Relaxed surfaces of Si13Ta20 (C2/c)

Miller indices refer to the conventional cell with roughly a = 48.3 Å, b = 6.6 Å, c = 6.5 Å, beta = 92.5°. A slab's termination, or an adsorbate's site, needn't be the most stable one. Unless it was free, the lattice is the bulk crystal's, which may come from another functional.

A (710) slab (78 Si and 120 Ta atoms), relaxed in r2SCAN with the first 80 atoms held:
198
Lattice="6.5333 0 0 -1.0138 33.3669 0 0 0 29.086" pbc="T T F"
Ta 2.712 2.733 11.741
Si 4.9 1.127 11.771
Ta 1.697 32.887 11.799
Ta 2.808 28.059 11.861
Si 3.039 30.675 12.044
Ta 1.634 5.529 12.117
Ta 5.976 16.591 12.21
Si 5.741 13.767 12.264
Ta 0.559 11.519 12.411
Ta 5.979 3.498 12.548
Ta 0.557 8.328 12.484
Si 4.895 9.943 12.466
Si 0.634 19.129 12.475
Si 1.46 22.87 12.498
Si 5.747 6.116 12.732
Ta 1.693 25.553 12.662
Ta 1.65 14.325 12.797
Ta 2.709 17.306 12.964
Ta 2.81 20.569 12.957
Ta 3.869 23.551 13.124
Si -0.227 31.76 13.189
Ta 3.826 12.322 13.259
Ta 0.554 1.011 13.373
Si 4.059 15.006 13.423
Si 4.886 18.746 13.446
Ta 4.963 29.547 13.437
Ta 4.96 26.356 13.51
Si 0.625 27.932 13.455
Ta -0.457 21.284 13.711
Si -0.222 24.108 13.657
Ta 3.886 32.346 13.804
Si 2.48 7.2 13.877
Ta 3.823 4.988 14.122
Ta 2.712 9.816 14.06
Ta 3.821 1.775 14.18
Si 1.633 3.381 14.15
Ta 1.696 30.308 14.24
Si 1.467 32.928 14.424
Ta 4.9 7.783 14.496
Si 0.792 16.009 14.482
Si 1.628 12.181 14.829
Ta 5.981 13.801 14.83
Ta 0.556 5.751 14.928
Ta 5.978 10.583 14.869
Ta 0.528 18.56 14.89
Si 3.045 25.285 14.899
Si 0.786 8.37 15.111
Ta 1.725 23.139 15.068
Ta 2.805 27.845 15.072
Ta 4.917 16.597 15.196
Si 3.9 21.687 15.175
Si 1.619 20.697 15.505
Ta 0.603 25.787 15.485
Si 5.748 0.647 15.57
Ta 2.715 14.538 15.609
Ta 3.794 19.245 15.613
Ta 5.977 3.266 15.753
Si 2.474 17.099 15.781
Ta 4.992 23.824 15.791
Ta -0.459 31.801 15.811
Ta -0.462 28.583 15.851
Si 3.891 30.203 15.852
Ta 1.633 1.234 16.185
Si 4.727 26.375 16.199
Si 4.052 9.455 16.257
Ta 3.823 12.076 16.441
Si 4.9 5.636 16.531
Ta 2.712 7.241 16.501
Ta 2.71 4.029 16.559
Ta 2.808 32.567 16.621
Si 4.053 1.816 16.804
Ta 1.634 10.038 16.876
Si 5.741 18.275 17.023
Ta -0.557 21.1 16.969
Ta 0.557 12.837 17.244
Si 4.895 14.451 17.226
Ta 0.559 16.027 17.17
Si 0.634 23.637 17.235
Ta 5.979 8.006 17.308
Si 1.46 27.378 17.258
Si 5.791 9.3 7.236
Si 0.788 14.339 7.488
Si 1.507 18.25 7.578
Si 5.68 1.609 7.788
Ta 0.486 7.074 7.846
Ta 6.096 11.993 7.794
Ta 0.346 3.957 7.903
Si 4.843 5.486 7.871
Ta 1.619 9.743 8.103
Ta 1.778 21.012 8.174
Si -0.262 27.246 8.241
Si 4.039 10.479 8.316
Si 4.89 14.337 8.317
Ta 4.784 32.416 8.253
Ta 2.705 12.729 8.47
Ta 2.636 15.996 8.455
Ta 3.821 18.868 8.453
Ta 3.854 7.858 8.554
Si -0.249 19.475 8.551
Si 0.654 23.369 8.718
Ta -0.497 29.943 8.814
Si 2.448 2.693 8.881
Ta 5.042 21.76 8.886
Ta 4.98 25.069 8.873
Ta -0.411 16.724 9.071
Ta 3.922 27.732 9.127
Ta 2.625 5.345 9.353
Si 1.506 28.423 9.364
Si 0.637 32.245 9.369
Ta 3.859 0.553 9.453
Ta 2.808 30.704 9.464
Ta 1.641 25.817 9.594
Ta 4.862 3.321 9.657
Si 0.847 11.44 9.819
Ta 5.953 9.301 10.009
Ta 0.547 1.22 10.052
Si 1.649 7.739 10.086
Ta 0.485 14.048 10.098
Ta 6.016 6.147 10.181
Si 3.104 20.715 10.21
Ta 1.688 18.589 10.295
Ta 2.844 23.348 10.293
Si 0.774 3.815 10.371
Ta 4.924 12.056 10.398
Si 3.896 17.154 10.413
Ta 0.612 21.257 10.677
Ta 2.788 10.045 10.787
Ta 3.85 14.713 10.799
Si 1.619 16.148 10.829
Si 4.69 29.475 10.831
Ta 5.054 19.27 10.987
Ta -0.431 27.294 11.029
Ta 4.949 32.15 11.024
Si 2.476 12.604 11.056
Ta -0.472 24.107 11.109
Si 3.88 25.729 11.114
Ta 0.614 30.069 11.4
Si 4.051 4.941 11.48
Si 4.744 21.853 11.464
Ta 3.826 7.569 11.684
Si 5.745 10.625 17.509
Ta 1.751 30.068 17.47
Ta 1.643 18.877 17.574
Ta 2.84 25.057 17.727
Ta 2.613 21.815 17.783
Si 0.761 2.902 17.925
Ta 3.82 16.792 17.967
Ta 3.882 28.08 17.954
Si 4.102 19.54 18.145
Ta 6.003 0.648 18.16
Ta 0.476 5.512 18.18
Si 0.656 32.421 18.19
Si 4.906 23.28 18.252
Ta 4.957 30.873 18.268
Ta -0.448 25.801 18.434
Si -0.202 28.664 18.398
Ta 4.877 3.495 18.612
Si 2.477 11.736 18.615
Ta 3.77 9.42 18.806
Si 1.603 7.821 18.901
Ta 2.717 14.311 18.856
Ta 2.683 1.455 19.004
Ta 3.825 6.271 18.966
Si 2.409 4.113 19.115
Ta 4.923 12.23 19.338
Ta 0.626 10.21 19.649
Ta 6.013 15.001 19.584
Si 1.6 16.659 19.599
Ta 5.935 18.159 19.562
Si 0.704 20.427 19.65
Ta 0.626 23.014 19.655
Ta 2.893 32.363 19.699
Ta 4.848 21.215 19.847
Ta 1.664 27.753 19.808
Si 3.811 26.23 20.049
Si 3.097 29.825 19.952
Ta 2.768 18.946 20.131
Si 0.77 12.814 20.175
Ta 3.506 23.688 20.244
Ta 0.635 30.44 20.153
Si 1.387 25.323 20.325
Ta 5.916 7.723 20.417
Ta -0.417 33.115 20.438
Ta 0.535 2.955 20.465
Ta 5.156 28.351 20.505
Si 4.92 1.376 20.562
Si 5.718 5.126 20.673
Ta 3.932 16.505 20.784
Si 2.488 21.469 20.806
Ta 1.62 5.803 20.863
Ta 3.648 3.617 21.146
Ta 2.756 8.503 21.142
Si 4.916 10.087 21.118
Ta 2.868 11.673 21.099
Si 4.823 30.967 21.078
Si 4.171 13.956 21.193
Ta 1.761 14.75 21.416
Si 3.969 6.289 21.737

A (42-1) slab (104 Si and 160 Ta atoms), relaxed in r2SCAN:
264
Lattice="14.6189 0 0 3.4634 24.8207 0 0 0 27.6224" pbc="T T F"
Si 11.26 4.693 7.535
Si 7.587 4.537 7.624
Ta 9.407 6.395 7.761
Si 5.173 17.43 7.883
Si 9.164 10.509 7.986
Si 13.553 4.513 8.233
Ta 5.114 4.915 8.158
Si 2.563 4.506 8.273
Si 14.88 13.503 8.306
Ta 2.743 17.611 8.424
Si 14.782 17.352 8.456
Si 10.964 16.933 8.577
Si 5.195 7.603 8.716
Ta 10.875 8.624 8.69
Ta 0.68 2.682 8.879
Si 6.974 14.436 8.905
Si 9.514 1.513 8.967
Ta 2.596 8.226 9.115
Ta 7.678 8.68 9.075
Ta 10.813 12.121 9.102
Ta 12.923 15.214 9.053
Si 17.384 20.248 9.051
Ta 7.046 2.473 9.23
Ta 11.965 2.661 9.22
Ta 5.167 10.258 9.211
Si 5.091 12.828 9.195
Ta 9.478 4.234 9.439
Ta 4.516 15.353 9.386
Ta 14.791 20.79 9.429
Ta 5.108 21.371 9.42
Ta 15.301 6.083 9.48
Ta 7.606 12 9.505
Ta 13.861 8.467 9.579
Ta 9.493 14.928 9.569
Ta 6.998 16.949 9.578
Ta 17.383 22.971 9.576
Ta 5.157 0.151 9.747
Ta 3.614 2.481 9.707
Ta 12.017 6.147 9.729
Ta 12.782 18.637 9.72
Ta 15.936 15.238 9.818
Ta 7.026 6.035 9.883
Ta 2.579 12.608 9.9
Ta 11.465 21.035 9.908
Ta 1.746 -0.002 10.015
Si 15.648 10.303 9.965
Si 13.851 0.928 10.084
Ta 11.357 0.085 10.231
Si 9.478 7.099 10.209
Si 12.182 10.304 10.166
Ta 9.652 18.547 10.187
Ta 4.643 18.699 10.268
Si 7.156 19.788 10.275
Si 13.243 22.776 10.329
Ta 3.636 5.951 10.376
Ta 13.897 12.388 10.379
Si 9.649 22.754 10.409
Si 5.434 4.077 10.515
Ta 11.46 24.692 10.528
Si 1.834 4.089 10.613
Ta 9.553 10.13 10.676
Si 11.593 13.83 10.714
Ta 15.836 18.584 10.701
Si 3.246 10.05 10.844
Si 14.068 16.735 10.763
Ta 13.887 4.023 10.909
Si 3.043 16.758 10.859
Ta 7.115 22.716 10.926
Si 6.974 10.073 11.043
Si 9.349 12.82 11.084
Si 11.331 4.012 11.22
Ta 11.463 16.577 11.202
Si 7.704 3.911 11.28
Si 15.513 22.594 11.254
Ta 5.132 8.22 11.363
Si 8.82 16.514 11.405
Si 4.561 22.721 11.364
Si 5.341 16.418 11.545
Ta 9.513 2.061 11.566
Si 13.911 6.891 11.598
Si 3.629 0.798 11.726
Ta 1.724 8.128 11.748
Ta 11.465 8.089 11.749
Ta 7.121 14.405 11.695
Ta 17.359 20.789 11.667
Ta 5.043 11.612 11.81
Si 15.755 13.724 11.808
Ta 6.093 1.94 11.944
Si 11.496 19.433 11.895
Ta 1.167 1.92 11.989
Ta 9.054 20.641 12.021
Ta 13.921 20.67 12.049
Ta 13.921 9.815 12.083
Ta 3.66 14.352 12.205
Ta 13.393 14.723 12.231
Ta 9.496 5.507 12.272
Ta 8.018 7.99 12.275
Ta 17.322 24.229 12.33
Ta 12.432 1.862 12.403
Ta 3.649 3.682 12.362
Ta 11.488 22.372 12.374
Ta 1.727 11.389 12.49
Ta 7.06 18.114 12.495
Ta 5.621 20.551 12.529
Ta 11.406 11.766 12.554
Ta 15.856 16.279 12.625
Ta 1.23 5.419 12.746
Ta 6.094 5.423 12.705
Ta 10.053 14.581 12.743
Ta 9.079 24.097 12.76
Ta 13.93 24.095 12.786
Si 3.649 6.612 12.965
Si 13.967 12.43 12.978
Ta 3.707 17.966 13.027
Ta 13.452 17.965 13.013
Si 8.043 0.458 13.132
Si 9.821 9.64 13.149
Ta 8.026 11.717 13.067
Ta 12.426 5.343 13.155
Si 6.22 9.681 13.264
Si 15.881 19.183 13.266
Ta 5.633 24.034 13.307
Si 14.208 3.469 13.42
Ta 9.969 17.892 13.422
Si 7.447 22.171 13.433
Si 10.627 3.451 13.452
Ta 3.674 9.531 13.529
Si 5.744 13.258 13.604
Si 3.804 22.165 13.555
Si 8.154 16.065 13.664
Ta 8.056 3.37 13.783
Si 11.821 16.072 13.769
Ta 15.866 22.089 13.839
Si 12.101 9.387 13.853
Si 15.768 9.394 13.958
Si 3.559 12.201 14.019
Si 5.499 3.294 14.067
Ta 5.629 15.928 14.093
Si 1.856 3.288 14.189
Ta 13.953 7.567 14.2
Si 9.714 21.99 14.202
Si 13.295 22.008 14.17
Ta 3.67 1.425 14.315
Si 8.041 6.275 14.356
Si 3.083 15.778 14.358
Si 12.415 0.18 14.491
Si 14.101 15.818 14.474
Ta 11.495 20.116 14.468
Ta 5.596 7.492 14.595
Ta 10.47 7.494 14.609
Si 9.955 13.029 14.644
Ta 15.896 13.742 14.555
Si 5.654 18.847 14.657
Ta 9.992 1.364 14.837
Ta 0.224 1.362 14.862
Ta 13.869 10.877 14.879
Ta 3.209 20.035 14.917
Ta 8.073 20.039 14.876
Ta 8.066 9.18 14.998
Ta 3.682 4.908 15.093
Ta 2.242 7.344 15.128
Ta 12.516 13.692 15.069
Ta 7.576 14.07 15.133
Ta 12.434 3.086 15.249
Ta 11.489 23.597 15.22
Ta 6.599 1.23 15.293
Ta 15.904 17.468 15.348
Ta 5.654 21.776 15.26
Ta 10.528 10.735 15.392
Ta 5.643 11.107 15.418
Ta 14.426 19.951 15.351
Ta 10.001 15.644 15.539
Ta 10.001 4.789 15.573
Ta 14.868 4.818 15.601
Ta 8.135 23.538 15.633
Si 12.426 6.025 15.727
Ta 17.829 23.519 15.678
Si 8.167 11.735 15.814
Ta 4.26 13.847 15.812
Ta 2.181 11.053 15.927
Ta 7.579 17.331 15.874
Ta 12.457 17.37 15.874
Si 5.674 24.661 15.897
Ta 6.563 4.669 15.955
Si 10.01 18.567 16.024
Si 3.962 9.04 16.078
Ta 14.408 23.397 16.057
Si 15.101 8.945 16.217
Si 4.742 2.738 16.258
Ta 4.171 17.239 16.259
Si 16.217 21.547 16.342
Si 8.409 2.865 16.369
Ta 12.458 8.882 16.421
Si 12.59 21.447 16.403
Si 14.572 12.638 16.539
Si 2.329 15.385 16.58
Ta 2.188 2.743 16.697
Ta 10.035 21.436 16.713
Si 6.26 8.7 16.764
Si 6.057 15.408 16.778
Ta 8.086 6.875 16.922
Si 9.854 8.724 16.859
Si 12.329 11.628 16.909
Ta 14.369 15.329 16.946
Si 7.469 21.37 17.01
Ta 12.462 0.767 17.094
Si 3.869 21.382 17.108
Si 14.273 2.705 17.213
Ta 10.024 13.07 17.243
Ta 5.667 19.508 17.246
Si 10.679 2.683 17.293
Si 2.147 5.67 17.348
Ta 9.101 0.553 17.392
Ta 4.66 6.759 17.355
Ta 14.27 6.912 17.435
Si 14.443 18.359 17.413
Si 11.74 15.155 17.456
Si 10.071 24.531 17.538
Ta 4.093 0.64 17.608
Ta 12.457 4.424 17.714
Ta 6.724 12.85 17.722
Si 8.274 15.155 17.657
Ta 16.896 19.424 17.739
Ta 7.986 10.221 17.805
Ta 0.683 0.487 17.876
Ta 11.14 6.822 17.902
Ta 11.904 19.312 17.894
Ta 5.689 22.977 17.916
Ta 6.538 2.488 18.046
Ta 2.305 8.51 18.044
Ta 10.061 16.992 18.044
Ta 14.429 10.53 18.053
Ta 16.316 13.459 18.118
Ta 8.621 19.376 18.143
Ta 4.195 4.088 18.203
Ta 9.131 4.669 18.193
Ta 4.787 10.106 18.237
Ta 14.443 21.225 18.183
Si 4.212 12.631 18.427
Ta 4.136 15.201 18.412
Ta 11.957 22.798 18.402
Ta 16.876 22.985 18.393
Ta 13.109 13.338 18.52
Ta 16.243 16.779 18.547
Ta 6.707 17.233 18.507
Si 6.538 5.211 18.572
Ta 10.998 10.245 18.57
Si 2.329 11.023 18.717
Ta 8.623 22.777 18.744
Si 14.408 23.945 18.655
Ta 13.047 16.835 18.933
Si 4.108 17.856 18.906
Si 12.958 8.526 19.046
Ta 6.56 7.847 19.199
Si 9.14 8.106 19.166
Si 9.042 11.956 19.317
Si 6.74 20.953 19.349
Si 10.369 20.946 19.389
Ta 4.189 20.543 19.464
Si 14.758 14.95 19.636
Si 4.13 8.028 19.739
Ta 14.515 19.064 19.862
Si 16.335 20.921 19.999
Si 12.662 20.765 20.088

A (51-2) slab (104 Si and 160 Ta atoms), relaxed in r2SCAN:
264
Lattice="14.6493 0 0 -0.4723 25.0567 0 0 0 26.1346" pbc="T T F"
Ta 1.759 12.778 7.624
Ta 6.124 18.612 7.576
Si 5.347 9.22 7.849
Ta 11.909 17.192 7.812
Ta 10.463 14.896 7.861
Ta 0.263 21.054 7.882
Si 1.873 10.299 8.039
Ta 7.571 10.883 8.021
Si 0.761 3.179 8.119
Ta 3.047 4.562 8.109
Si 11.391 6.496 8.132
Ta 12.989 23.351 8.076
Si 6.978 0.233 8.231
Ta 12.885 4.223 8.179
Si 7.689 6.21 8.192
Si 12.458 13.299 8.239
Ta 8.714 17.355 8.172
Si 2.081 19.251 8.221
Si 10.568 22.188 8.247
Si 3.301 0.283 8.33
Ta 4.095 11.522 8.33
Si 3.802 14.186 8.277
Si 6.262 16.15 8.271
Ta 3.697 16.984 8.314
Si 13.083 19.399 8.259
Ta 7.971 23.056 8.285
Ta 9.688 4.641 8.398
Si 8.726 13.108 8.391
Ta 14.005 11.012 8.472
Ta 10.725 11.484 8.494
Ta 4.638 23.548 8.519
Ta 5.182 6.522 8.636
Ta 0.194 17.473 8.641
Ta 0.78 0.398 8.764
Si 13.609 6.702 8.809
Si 2.622 6.887 8.755
Si 9.237 0.514 8.873
Si 12.834 0.635 8.853
Ta 10.547 19.385 8.906
Si 7.979 19.718 8.851
Ta 6.181 13.251 8.95
Si 4.319 19.478 9.042
Si 9.44 9.415 9.1
Si 0.001 13.438 9.198
Ta 0.711 8.484 9.31
Ta 10.986 2.452 9.445
Si 5.191 3.655 9.353
Ta 6.07 21.355 9.5
Ta 7.166 8.427 9.631
Ta 1.751 15.287 9.56
Si 0.366 22.777 9.628
Ta 11.985 8.83 9.668
Ta 7.649 2.448 9.795
Ta 2.743 2.505 9.805
Ta 13.023 15.449 9.818
Si 10.531 16.543 9.824
Ta 2.739 21.445 9.837
Si 5.939 10.612 9.858
Ta 8.131 15.318 9.946
Ta 12.528 21.502 9.937
Ta 0.787 5.165 9.951
Ta 9.553 6.877 10.031
Ta 5.175 0.823 10.103
Ta 3.692 9.04 10.052
Ta 10.521 24.079 10.117
Ta 13.933 2.632 10.266
Ta 10.574 13.627 10.316
Ta 6.163 17.942 10.291
Ta 0.274 19.751 10.278
Ta 9.056 21.6 10.399
Ta 12.051 5.244 10.539
Ta 1.724 11.587 10.457
Ta 4.666 15.491 10.498
Ta 7.053 5.167 10.569
Ta 7.159 24.153 10.635
Ta 2.752 18.074 10.711
Ta 12.51 18.1 10.742
Ta 2.27 24.176 10.681
Si 14.095 9.936 10.803
Ta 12.984 12.167 10.818
Si 9.548 4.086 10.89
Si 10.764 10.951 10.944
Ta 8.169 11.657 10.86
Ta 3.643 5.302 10.98
Si 4.685 23.022 11.013
Si 1.904 7.168 11.129
Si 5.403 7.208 11.095
Si 0.296 16.914 11.136
Ta 13.415 24.274 11.11
Si 1.082 1.058 11.222
Si 12.104 1.068 11.247
Ta 4.694 12.208 11.246
Ta 9.015 18.176 11.226
Si 10.862 20.02 11.347
Si 2.811 13.861 11.385
Si 6.554 13.908 11.367
Si 7.223 20.024 11.356
Ta 9.532 1.167 11.545
Ta 13.948 7.291 11.48
Ta 4.657 20.117 11.677
Si 11.402 7.424 11.779
Ta 0.274 14.061 11.801
Si 6.958 1.254 11.905
Si 7.693 7.317 11.869
Si 3.385 1.279 11.973
Ta 9.482 9.112 12.001
Si 2.115 20.224 12.008
Ta 5.147 3.159 12.091
Si 8.817 14.03 12.149
Si 12.335 14.2 12.119
Si 13.154 20.228 12.112
Si 13.982 4.439 12.226
Si 3.476 10.339 12.328
Ta 0.277 22.104 12.257
Ta 6.079 9.558 12.373
Ta 10.499 16.001 12.367
Si 9.086 23.392 12.36
Ta 1.747 3.268 12.545
Ta 1.271 9.232 12.487
Si 4.687 17.276 12.477
Ta 11.513 3.267 12.58
Si 0.12 11.452 12.622
Ta 7.146 16.079 12.75
Ta 6.628 22.202 12.688
Ta 11.513 22.219 12.665
Ta 2.269 16.085 12.772
Ta 9.57 5.819 12.894
Ta 3.669 7.673 12.931
Ta 12.433 9.792 12.873
Ta 13.938 1.558 13.009
Ta 8.037 3.386 12.994
Ta 4.686 24.778 13.004
Ta 0.313 18.682 13.14
Ta 9.061 20.511 13.125
Ta 3.192 22.347 13.131
Ta 4.68 14.395 13.203
Ta 13.429 16.249 13.241
Ta 10.565 12.277 13.262
Ta 1.203 5.99 13.385
Ta 6.08 5.984 13.363
Ta 1.25 24.923 13.447
Si 8.229 10.617 13.512
Ta 11.014 24.906 13.469
Ta 7.079 12.836 13.647
Ta 6.602 18.801 13.59
Ta 11.486 18.801 13.554
Si 3.663 4.792 13.658
Ta 12.5 6.067 13.768
Si 4.873 11.729 13.806
Ta 2.271 12.51 13.762
Si 13.44 23.734 13.774
Si 9.017 17.629 13.909
Ta 7.6 25.021 13.878
Si 9.845 1.84 14.022
Si 10.664 7.869 14.015
Si 14.182 8.039 13.985
Ta 3.203 18.91 14.044
Si 6.235 1.845 14.126
Ta 13.517 12.956 14.134
Si 1.392 20.815 14.229
Si 4.965 20.79 14.162
Ta 8.075 8.007 14.334
Si 0.657 14.752 14.266
Si 11.597 14.644 14.355
Ta 3.693 1.951 14.457
Ta 13.467 20.902 14.589
Si 5.539 8.207 14.75
Ta 9.051 14.778 14.655
Si 1.126 2.044 14.779
Si 12.137 2.048 14.788
Si 1.795 8.16 14.768
Ta 13.984 3.892 14.909
Ta 3.656 9.86 14.888
Si 7.267 21.011 14.913
Si 10.895 21.001 14.887
Si 8.053 5.155 14.999
Si 2.946 14.861 15.04
Si 6.445 14.901 15.005
Ta 9.112 22.851 15.025
Si 3.192 24.103 15.122
Si 12.234 11.118 15.191
Ta 4.706 16.767 15.154
Si 13.451 17.982 15.245
Ta 10.015 9.901 15.317
Ta 0.181 10.412 15.275
Si 8.904 12.132 15.331
Ta 5.598 3.995 15.423
Ta 10.488 3.969 15.393
Ta 5.608 22.949 15.453
Ta 0.718 22.972 15.499
Ta 3.684 6.578 15.637
Ta 10.948 16.825 15.595
Ta 1.296 16.902 15.565
Ta 13.942 0.469 15.735
Ta 6.626 10.481 15.677
Ta 2.186 4.126 15.844
Ta 12.425 8.441 15.818
Ta 8.075 2.317 15.856
Ta 9.066 19.436 15.869
Ta 3.175 21.246 16.032
Ta 12.005 23.047 16.017
Ta 4.658 13.029 16.083
Ta 13.446 15.192 16.104
Ta 10.471 0.566 16.197
Ta 0.219 6.751 16.189
Ta 7.562 16.904 16.184
Ta 5.611 0.623 16.298
Si 12.468 5.526 16.31
Ta 9.976 6.619 16.316
Si 2.411 11.457 16.276
Ta 0.701 19.621 16.34
Ta 5.606 19.563 16.33
Ta 11.014 13.238 16.467
Ta 1.184 13.642 16.504
Si 7.511 24.348 16.507
Ta 2.279 0.713 16.635
Ta 6.599 6.782 16.575
Ta 12.013 19.616 16.69
Ta 7.639 13.584 16.825
Si 3.159 18.414 16.781
Si 8.349 8.63 16.937
Si 13.559 12.654 17.035
Si 4.031 2.591 17.092
Ta 12.452 2.684 17.229
Ta 2.169 8.817 17.184
Si 0.371 2.351 17.283
Si 9.39 15.366 17.325
Si 10.165 21.434 17.282
Si 13.762 21.555 17.261
Si 5.727 15.181 17.38
Ta 7.569 21.671 17.37
Ta 8.155 4.595 17.493
Ta 3.168 15.547 17.498
Ta 12.274 10.585 17.64
Ta 3.24 23.578 17.615
Si 14.273 8.96 17.744
Ta 8.994 11.057 17.663
Ta 13.311 17.427 17.736
Ta 4.652 5.084 17.821
Ta 4.255 10.547 17.805
Si 5.048 21.785 17.804
Ta -0.093 24.069 17.85
Si 9.916 2.67 17.875
Si 6.268 2.818 17.913
Si 2.087 5.918 17.864
Si 4.548 7.883 17.858
Si 10.541 8.769 17.895
Si 0.661 15.858 17.942
Si 1.371 21.836 17.904
Si 11.958 24.938 17.887
Ta 14.285 4.713 17.963
Si 11.607 15.572 18.003
Ta 5.303 17.506 18.026
Ta 10.113 17.845 17.956
Si 7.588 18.889 18.016
Ta 0.778 11.186 18.114
Si 6.476 11.77 18.096
Ta 9.537 23.774 18.059
Ta 8.086 1.015 18.253
Ta 11.09 4.876 18.322
Ta 12.536 7.173 18.274
Si 3.003 12.849 18.286
Ta 6.591 9.29 18.51
Ta 2.226 3.457 18.559
